Relaxed structures from a DFT study of MoN adsorbed on Mo/N-terminated β-Mo2N(001)

They can include metastable forms and reference structures, such as a clean host or a free molecule. Learned potentials proposed many of the starting structures, and made any amorphous part.

A slab (Mo73N37), relaxed in rev-vdW-DF2 with the first 72 atoms held:
110
Lattice="12.0037 0 0 -3.0009 9.0027 0 0 0 25" pbc="T T F"
Mo 1.511 1.5 6
Mo 7.512 1.5 6
Mo -1.49 4.501 6
Mo 4.511 4.501 6
Mo 1.51 7.502 6
Mo 7.512 7.502 6
N 0.01 0 6.094
N 6.012 0 6.094
N 3.011 3.001 6.094
N 9.013 3.001 6.094
N 0.01 6.002 6.094
N 6.012 6.002 6.094
Mo 4.511 1.5 6.188
Mo 10.513 1.5 6.188
Mo 1.511 4.501 6.188
Mo 7.512 4.501 6.188
Mo -1.49 7.502 6.188
Mo 4.511 7.502 6.188
Mo 3.011 0 7.997
Mo 9.013 0 7.997
Mo 0.01 3.001 7.997
Mo 6.012 3.001 7.997
Mo 3.011 6.002 7.997
Mo 9.013 6.002 7.997
N 1.511 1.5 8.091
N 7.512 1.5 8.091
N -1.49 4.501 8.091
N 4.511 4.501 8.091
N 1.51 7.502 8.091
N 7.512 7.502 8.091
Mo 0.01 0 8.185
Mo 6.012 0 8.185
Mo 3.011 3.001 8.185
Mo 9.013 3.001 8.185
Mo 0.01 6.002 8.185
Mo 6.012 6.002 8.185
Mo 4.511 1.5 9.993
Mo 10.513 1.5 9.993
Mo 1.511 4.501 9.993
Mo 7.512 4.501 9.993
Mo -1.49 7.502 9.993
Mo 4.511 7.502 9.993
N 3.011 0 10.088
N 9.013 0 10.088
N 0.01 3.001 10.088
N 6.012 3.001 10.088
N 3.011 6.002 10.088
N 9.013 6.002 10.088
Mo 1.511 1.5 10.182
Mo 7.512 1.5 10.182
Mo -1.49 4.501 10.182
Mo 4.511 4.501 10.182
Mo 1.51 7.502 10.182
Mo 7.512 7.502 10.182
Mo 0.01 0 11.99
Mo 6.012 0 11.99
Mo 3.011 3.001 11.99
Mo 9.013 3.001 11.99
Mo 0.01 6.002 11.99
Mo 6.012 6.002 11.99
N 4.511 1.5 12.084
N 10.513 1.5 12.084
N 1.511 4.501 12.084
N 7.512 4.501 12.084
N -1.49 7.502 12.084
N 4.511 7.502 12.084
Mo 3.011 0 12.178
Mo 9.013 0 12.178
Mo 0.01 3.001 12.178
Mo 6.012 3.001 12.178
Mo 3.011 6.002 12.178
Mo 9.013 6.002 12.178
N 0.019 -0.001 14.045
N 3.01 8.983 14.028
Mo 1.517 1.499 14.097
N 3.009 3.007 14.073
N 9.008 2.987 14.055
Mo 4.469 4.5 14.139
N 0 6.002 14.062
N 6.035 5.991 14.053
Mo 4.491 1.453 14.224
Mo 7.502 1.483 14.152
Mo 10.492 4.516 14.161
Mo 7.589 4.556 14.229
Mo 1.491 7.534 14.158
Mo 4.535 7.474 14.242
Mo 7.525 7.51 14.162
Mo 10.514 1.498 14.261
Mo 1.523 4.502 14.264
Mo -1.521 7.469 14.258
Mo -0.01 3.02 15.969
Mo 6.03 3.016 16.026
Mo 3.022 6.001 15.997
Mo 6.024 5.992 16.043
Mo 9.017 6.006 15.99
Mo 6.001 8.996 15.993
Mo 8.967 8.962 16.044
Mo 3.076 0.134 16.115
Mo 3.153 2.926 16.141
Mo 9.058 3.01 16.054
Mo 0.036 5.98 16.054
Mo 2.983 8.922 16.104
N 1.386 1.525 16.173
N 7.588 1.488 16.284
N 4.51 4.569 16.31
N 1.488 7.45 16.334
N 7.501 7.471 16.349
N -1.496 4.535 16.351
N 3.508 1.518 17.632
Mo 5.319 1.571 17.848

A slab (Mo73N37), relaxed in rev-vdW-DF2 with the first 72 atoms held:
110
Lattice="12.0037 0 0 -3.0009 9.0027 0 0 0 25" pbc="T T F"
Mo 1.511 1.5 6
Mo 7.512 1.5 6
Mo -1.49 4.501 6
Mo 4.511 4.501 6
Mo 1.51 7.502 6
Mo 7.512 7.502 6
N 0.01 0 6.094
N 6.012 0 6.094
N 3.011 3.001 6.094
N 9.013 3.001 6.094
N 0.01 6.002 6.094
N 6.012 6.002 6.094
Mo 4.511 1.5 6.188
Mo 10.513 1.5 6.188
Mo 1.511 4.501 6.188
Mo 7.512 4.501 6.188
Mo -1.49 7.502 6.188
Mo 4.511 7.502 6.188
Mo 3.011 0 7.997
Mo 9.013 0 7.997
Mo 0.01 3.001 7.997
Mo 6.012 3.001 7.997
Mo 3.011 6.002 7.997
Mo 9.013 6.002 7.997
N 1.511 1.5 8.091
N 7.512 1.5 8.091
N -1.49 4.501 8.091
N 4.511 4.501 8.091
N 1.51 7.502 8.091
N 7.512 7.502 8.091
Mo 0.01 0 8.185
Mo 6.012 0 8.185
Mo 3.011 3.001 8.185
Mo 9.013 3.001 8.185
Mo 0.01 6.002 8.185
Mo 6.012 6.002 8.185
Mo 4.511 1.5 9.993
Mo 10.513 1.5 9.993
Mo 1.511 4.501 9.993
Mo 7.512 4.501 9.993
Mo -1.49 7.502 9.993
Mo 4.511 7.502 9.993
N 3.011 0 10.088
N 9.013 0 10.088
N 0.01 3.001 10.088
N 6.012 3.001 10.088
N 3.011 6.002 10.088
N 9.013 6.002 10.088
Mo 1.511 1.5 10.182
Mo 7.512 1.5 10.182
Mo -1.49 4.501 10.182
Mo 4.511 4.501 10.182
Mo 1.51 7.502 10.182
Mo 7.512 7.502 10.182
Mo 0.01 0 11.99
Mo 6.012 0 11.99
Mo 3.011 3.001 11.99
Mo 9.013 3.001 11.99
Mo 0.01 6.002 11.99
Mo 6.012 6.002 11.99
N 4.511 1.5 12.084
N 10.513 1.5 12.084
N 1.511 4.501 12.084
N 7.512 4.501 12.084
N -1.49 7.502 12.084
N 4.511 7.502 12.084
Mo 3.011 0 12.178
Mo 9.013 0 12.178
Mo 0.01 3.001 12.178
Mo 6.012 3.001 12.178
Mo 3.011 6.002 12.178
Mo 9.013 6.002 12.178
N 0.011 6.021 14.026
N 6.002 6.002 14.045
N 6.021 -0.001 14.062
N 11.99 0.01 14.054
Mo 1.552 1.501 14.14
N 3.013 2.995 14.074
N 9.017 3.015 14.056
Mo 4.504 4.503 14.095
Mo 10.436 1.445 14.229
Mo 7.533 1.486 14.161
Mo -1.481 4.519 14.153
Mo 1.53 4.548 14.224
Mo -1.514 7.53 14.242
Mo 1.528 7.472 14.157
Mo 7.498 7.494 14.163
Mo 4.498 1.498 14.264
Mo 7.511 4.503 14.262
Mo 4.542 7.535 14.258
Mo -0.002 0.009 16.043
Mo 2.999 0 15.998
Mo -0.009 2.986 16.026
Mo 6.031 2.981 15.968
Mo 6.057 6.042 16.044
Mo 9.023 6.008 15.993
Mo 6.007 8.998 15.99
Mo 5.987 0.019 16.053
Mo 8.966 2.991 16.054
Mo 2.867 3.073 16.141
Mo 2.947 5.867 16.113
Mo 0.038 6.079 16.104
N 4.635 4.476 16.171
N 1.511 1.432 16.312
N 10.437 4.512 16.286
N 7.524 7.533 16.349
N 1.533 7.553 16.332
N 7.517 1.466 16.351
N 2.513 4.483 17.63
Mo 0.702 4.431 17.851

A slab (Mo73N37), relaxed in rev-vdW-DF2 with the first 72 atoms held:
110
Lattice="12.0037 0 0 -3.0009 9.0027 0 0 0 25" pbc="T T F"
Mo 1.511 1.5 6
Mo 7.512 1.5 6
Mo -1.49 4.501 6
Mo 4.511 4.501 6
Mo 1.51 7.502 6
Mo 7.512 7.502 6
N 0.01 0 6.094
N 6.012 0 6.094
N 3.011 3.001 6.094
N 9.013 3.001 6.094
N 0.01 6.002 6.094
N 6.012 6.002 6.094
Mo 4.511 1.5 6.188
Mo 10.513 1.5 6.188
Mo 1.511 4.501 6.188
Mo 7.512 4.501 6.188
Mo -1.49 7.502 6.188
Mo 4.511 7.502 6.188
Mo 3.011 0 7.997
Mo 9.013 0 7.997
Mo 0.01 3.001 7.997
Mo 6.012 3.001 7.997
Mo 3.011 6.002 7.997
Mo 9.013 6.002 7.997
N 1.511 1.5 8.091
N 7.512 1.5 8.091
N -1.49 4.501 8.091
N 4.511 4.501 8.091
N 1.51 7.502 8.091
N 7.512 7.502 8.091
Mo 0.01 0 8.185
Mo 6.012 0 8.185
Mo 3.011 3.001 8.185
Mo 9.013 3.001 8.185
Mo 0.01 6.002 8.185
Mo 6.012 6.002 8.185
Mo 4.511 1.5 9.993
Mo 10.513 1.5 9.993
Mo 1.511 4.501 9.993
Mo 7.512 4.501 9.993
Mo -1.49 7.502 9.993
Mo 4.511 7.502 9.993
N 3.011 0 10.088
N 9.013 0 10.088
N 0.01 3.001 10.088
N 6.012 3.001 10.088
N 3.011 6.002 10.088
N 9.013 6.002 10.088
Mo 1.511 1.5 10.182
Mo 7.512 1.5 10.182
Mo -1.49 4.501 10.182
Mo 4.511 4.501 10.182
Mo 1.51 7.502 10.182
Mo 7.512 7.502 10.182
Mo 0.01 0 11.99
Mo 6.012 0 11.99
Mo 3.011 3.001 11.99
Mo 9.013 3.001 11.99
Mo 0.01 6.002 11.99
Mo 6.012 6.002 11.99
N 4.511 1.5 12.084
N 10.513 1.5 12.084
N 1.511 4.501 12.084
N 7.512 4.501 12.084
N -1.49 7.502 12.084
N 4.511 7.502 12.084
Mo 3.011 0 12.178
Mo 9.013 0 12.178
Mo 0.01 3.001 12.178
Mo 6.012 3.001 12.178
Mo 3.011 6.002 12.178
Mo 9.013 6.002 12.178
N 2.995 3.02 14.047
N 5.997 0.01 14.052
N 9.023 2.983 14.055
Mo 4.539 4.5 14.13
N 0.008 6.003 14.052
N 6.024 5.989 14.053
Mo 1.505 7.532 14.125
N -2.988 8.995 14.059
Mo 1.495 1.51 14.155
Mo 7.494 1.487 14.151
Mo -1.486 4.496 14.16
Mo 1.459 4.461 14.247
Mo 4.536 7.526 14.227
Mo 7.51 7.476 14.156
Mo 4.509 1.521 14.252
Mo 10.539 1.514 14.262
Mo 7.513 4.479 14.255
Mo -1.491 7.501 14.263
Mo 3.004 0.006 15.977
Mo 0.006 3.003 15.982
Mo 3.013 2.973 16.038
Mo 6.014 2.986 15.988
Mo 9.019 3.025 16.048
Mo -0.013 5.993 16.045
Mo 9.004 6 15.988
Mo 6.018 8.997 16.04
Mo 0.031 0.013 16.056
Mo 3.016 6.014 16.095
Mo 5.927 6.101 16.116
Mo 3.121 8.922 16.116
N 1.447 7.541 16.247
N 1.497 1.52 16.341
N 7.534 1.537 16.295
N 4.538 4.443 16.254
N -1.486 4.497 16.344
N 7.565 7.5 16.295
Mo 4.457 7.451 17.898
N 3.225 6.227 18.085
